Relaxed structures from a DFT study of F on O's site in HfZrO4 (P21)

They can include metastable forms and reference structures, such as a clean host or a free molecule. Learned potentials proposed many of the starting structures, and made any amorphous part.

A periodic cell (FHf16O63Zr16, net moment 1 μB), relaxed in DD-RSH-CAM:
96
Lattice="-0.0046 0 10.5321 10.0993 0 5.2652 -0.0023 10.1551 5.266" pbc="T T T"
F 2.17 0.737 1.931
Zr 1.111 2.63 2.506
O 2.809 3.318 3.362
O 0.166 1.274 3.799
O 0.154 6.341 3.824
O 5.369 1.257 3.937
O 0.159 3.812 4.07
O 2.827 5.861 4.536
O 7.953 0.7 4.567
O 2.816 0.792 4.55
Hf 3.851 2.512 5.085
Hf 1.182 5.078 5.439
O 2.216 3.317 6.002
O 7.252 3.284 5.981
O 2.212 8.411 6
O 10.005 1.288 6.438
O 4.873 6.335 6.441
O 4.863 1.27 6.485
O 4.891 3.806 6.702
O 2.188 0.752 7.188
O 7.265 0.765 7.171
O 2.194 5.839 7.167
O 7.233 5.818 7.157
Zr 1.179 2.535 7.726
Zr 6.225 2.537 7.736
Zr 1.192 7.615 7.738
Zr 6.232 7.601 7.72
Zr 3.857 5.062 8.051
Zr 8.884 5.095 8.061
Zr 3.99 10.123 8.135
O 2.841 3.285 8.635
O 7.897 3.296 8.621
O 7.917 8.336 8.606
O 2.836 8.356 8.653
O 0.161 1.247 9.064
O 5.201 1.266 9.105
O 0.161 6.331 9.088
O 5.2 6.325 9.083
O 0.156 3.789 9.346
O 5.213 3.801 9.339
O 0.175 8.887 9.338
O 5.28 8.836 9.352
O 7.892 0.764 9.8
O 2.834 5.819 9.809
O 7.875 5.834 9.806
O 2.827 0.756 9.858
Hf 3.862 2.535 10.371
Hf 8.893 2.526 10.365
Hf 3.858 7.595 10.354
Hf 8.898 7.596 10.362
Hf 1.17 5.06 10.684
Hf 6.213 5.066 10.7
Hf 1.184 10.145 10.699
Hf 6.237 10.151 10.721
O 2.182 3.265 11.28
O 7.25 3.304 11.258
O 2.22 8.379 11.27
O 7.266 8.362 11.271
O 4.892 1.277 11.722
O 9.927 1.271 11.7
O 4.872 6.351 11.721
O 9.923 6.35 11.715
O 4.857 3.815 11.958
O 9.93 3.81 11.962
O 4.887 8.89 11.969
O 9.944 8.902 11.954
O 7.234 0.747 12.44
O 2.179 5.817 12.43
O 7.234 5.818 12.438
Zr 6.197 2.534 13.001
Zr 1.185 7.602 12.99
Zr 6.232 7.608 13.002
Zr 3.845 5.084 13.332
Zr 8.896 5.061 13.326
Zr 8.913 10.143 13.324
Zr 3.859 10.153 13.326
O 7.888 3.274 13.893
O 2.836 8.381 13.9
O 7.906 8.37 13.884
O 5.203 6.346 14.359
O 5.181 3.808 14.592
O 0.16 8.867 14.591
O 5.219 8.886 14.591
O 7.877 5.838 15.065
Hf 8.897 2.504 15.616
Hf 3.868 7.623 15.636
Hf 8.92 7.605 15.62
Hf 6.216 5.056 15.95
Hf 1.122 10.11 15.878
Hf 6.227 10.14 15.957
O 7.285 8.385 16.52
O 9.926 6.349 16.975
O 9.905 3.83 17.238
O 4.925 8.863 17.182
O 9.944 8.881 17.23
Zr 8.886 10.135 18.568

A periodic cell (FHf16O63Zr16, charge -1), relaxed in DD-RSH-CAM:
96
Lattice="-0.0046 0 10.5321 10.0993 0 5.2652 -0.0023 10.1551 5.266" pbc="T T T"
Zr 1.123 2.701 2.494
O 2.828 3.325 3.38
O 0.213 1.338 3.833
O 5.203 1.254 3.837
O 0.156 6.376 3.832
O 0.163 3.856 4.071
O 2.833 0.737 4.509
O 7.902 0.751 4.544
O 2.852 5.834 4.529
Hf 3.873 2.513 5.085
Hf 1.169 0.001 5.421
Hf 1.208 5.095 5.473
O 2.215 8.318 5.915
O 2.211 3.284 5.986
O 7.263 3.288 5.981
O 4.892 6.334 6.448
O 4.878 1.259 6.451
O 10.036 1.312 6.484
O 4.901 3.794 6.717
O 7.287 0.752 7.144
O 2.19 0.742 7.162
O 2.229 5.812 7.165
O 7.24 5.836 7.164
Zr 1.183 2.532 7.738
Zr 6.253 2.509 7.738
Zr 6.222 7.613 7.731
Zr 1.18 7.747 7.706
Zr 9.024 0.007 8.037
Zr 3.855 5.067 8.072
Zr 8.892 5.119 8.073
Zr 3.787 9.991 8.102
O 2.853 3.26 8.624
O 7.909 3.299 8.615
O 2.966 8.185 8.634
O 7.907 8.354 8.605
O 0.132 1.294 9.076
O 5.201 1.256 9.075
O 5.238 6.327 9.106
O 0.159 6.376 9.116
O 0.166 3.826 9.346
O 5.216 8.883 9.33
O 5.209 3.78 9.375
O 0.116 8.9 9.367
O 2.822 0.734 9.842
O 7.91 0.784 9.786
O 2.873 5.79 9.839
O 7.882 5.807 9.81
Hf 8.898 7.601 10.35
Hf 3.836 2.518 10.395
Hf 8.911 2.546 10.362
Hf 3.885 7.57 10.389
Hf 6.249 0.003 10.676
Hf 6.224 5.043 10.708
Hf 1.168 5.123 10.679
Hf 6.232 10.144 10.701
O 7.175 8.321 11.204
O 2.197 8.373 11.223
O 7.261 3.29 11.26
O 2.19 3.39 11.256
O 4.936 1.268 11.676
O 9.928 1.28 11.705
O 4.879 6.316 11.739
O 9.933 6.343 11.72
O 9.732 8.838 11.828
O 4.881 3.786 11.994
O 9.944 3.813 11.97
O 4.872 8.886 11.97
F 2.483 1.196 12.306
O 7.262 0.739 12.433
O 2.179 5.849 12.447
O 7.253 5.818 12.44
Zr 6.221 2.495 13.009
Zr 1.18 7.633 12.999
Zr 6.255 7.617 12.993
Zr 8.923 0.001 13.32
Zr 3.852 5.075 13.323
Zr 8.935 5.098 13.327
Zr 3.851 10.146 13.335
O 7.899 3.283 13.891
O 2.871 8.352 13.863
O 7.901 8.368 13.872
O 5.219 6.337 14.355
O 5.202 3.8 14.618
O 0.178 8.902 14.59
O 5.228 8.883 14.599
O 7.882 5.832 15.072
Hf 8.919 2.526 15.61
Hf 3.894 7.587 15.61
Hf 8.893 7.606 15.625
Hf 6.228 5.049 15.965
Hf 1.165 10.056 16.021
O 7.248 8.382 16.52
O 9.912 6.382 17
O 9.897 3.863 17.226
O 4.875 8.867 17.211
O 9.939 8.906 17.231

A periodic cell (FHf16O63Zr16, net moment 1 μB), relaxed in DD-RSH-CAM:
96
Lattice="-0.0046 0 10.5321 10.0993 0 5.2652 -0.0023 10.1551 5.266" pbc="T T T"
F 2.18 0.745 1.926
Zr 1.12 2.623 2.511
O 2.831 3.303 3.355
O 0.139 1.28 3.789
O 0.156 6.345 3.825
O 5.283 1.277 3.903
O 0.166 3.811 4.075
O 2.765 0.847 4.53
O 2.83 5.852 4.54
O 7.921 0.715 4.552
Hf 3.851 2.529 5.103
Hf 1.183 5.081 5.442
O 2.211 3.325 6.009
O 7.253 3.284 5.982
O 2.209 8.408 6.004
O 10.001 1.282 6.435
O 4.872 6.323 6.446
O 4.856 1.266 6.475
O 4.892 3.8 6.71
O 2.187 0.752 7.189
O 7.253 0.761 7.159
O 2.192 5.838 7.174
O 7.241 5.817 7.159
Zr 1.177 2.536 7.733
Zr 6.228 2.533 7.739
Zr 1.18 7.609 7.731
Zr 6.232 7.602 7.716
Zr 3.857 5.062 8.061
Zr 8.89 5.097 8.062
Zr 3.96 10.057 8.177
O 2.838 3.281 8.64
O 7.897 3.298 8.622
O 2.859 8.326 8.646
O 7.94 8.33 8.597
O 0.149 1.248 9.064
O 5.194 1.266 9.102
O 0.161 6.335 9.09
O 5.204 6.31 9.087
O 5.214 3.792 9.347
O 5.349 8.782 9.326
O 0.177 8.89 9.335
O 0.154 3.791 9.353
O 7.874 0.767 9.798
O 2.842 5.814 9.821
O 7.881 5.833 9.811
O 2.826 0.752 9.856
Hf 3.863 2.53 10.376
Hf 8.892 2.526 10.363
Hf 3.878 7.603 10.357
Hf 8.896 7.599 10.357
Hf 1.178 5.057 10.69
Hf 6.214 5.066 10.699
Hf 1.184 10.15 10.7
Hf 6.216 10.148 10.704
O 2.183 3.261 11.283
O 7.251 3.303 11.259
O 2.224 8.388 11.265
O 7.269 8.374 11.27
O 4.886 1.285 11.735
O 9.928 1.272 11.694
O 4.878 6.352 11.726
O 9.927 6.356 11.717
O 4.867 3.818 11.965
O 9.927 3.812 11.967
O 4.888 8.892 11.96
O 9.942 8.902 11.955
O 7.237 0.752 12.439
O 2.183 5.814 12.436
O 7.238 5.821 12.44
Zr 6.205 2.53 13.001
Zr 1.19 7.601 12.987
Zr 6.236 7.614 13
Zr 3.856 5.084 13.335
Zr 8.896 5.064 13.332
Zr 8.9 10.145 13.318
Zr 3.858 10.15 13.327
O 7.89 3.275 13.893
O 2.841 8.374 13.902
O 7.912 8.364 13.886
O 5.205 6.354 14.364
O 5.189 3.816 14.604
O 0.166 8.871 14.595
O 5.224 8.888 14.586
O 7.88 5.839 15.07
Hf 8.899 2.503 15.621
Hf 3.874 7.622 15.637
Hf 8.92 7.608 15.625
Hf 1.129 10.11 15.882
Hf 6.221 5.058 15.959
Hf 6.21 10.145 15.967
O 7.29 8.401 16.521
O 9.931 6.347 16.973
O 9.911 3.827 17.247
O 4.903 8.837 17.173
O 9.948 8.882 17.228
Zr 8.884 10.127 18.566
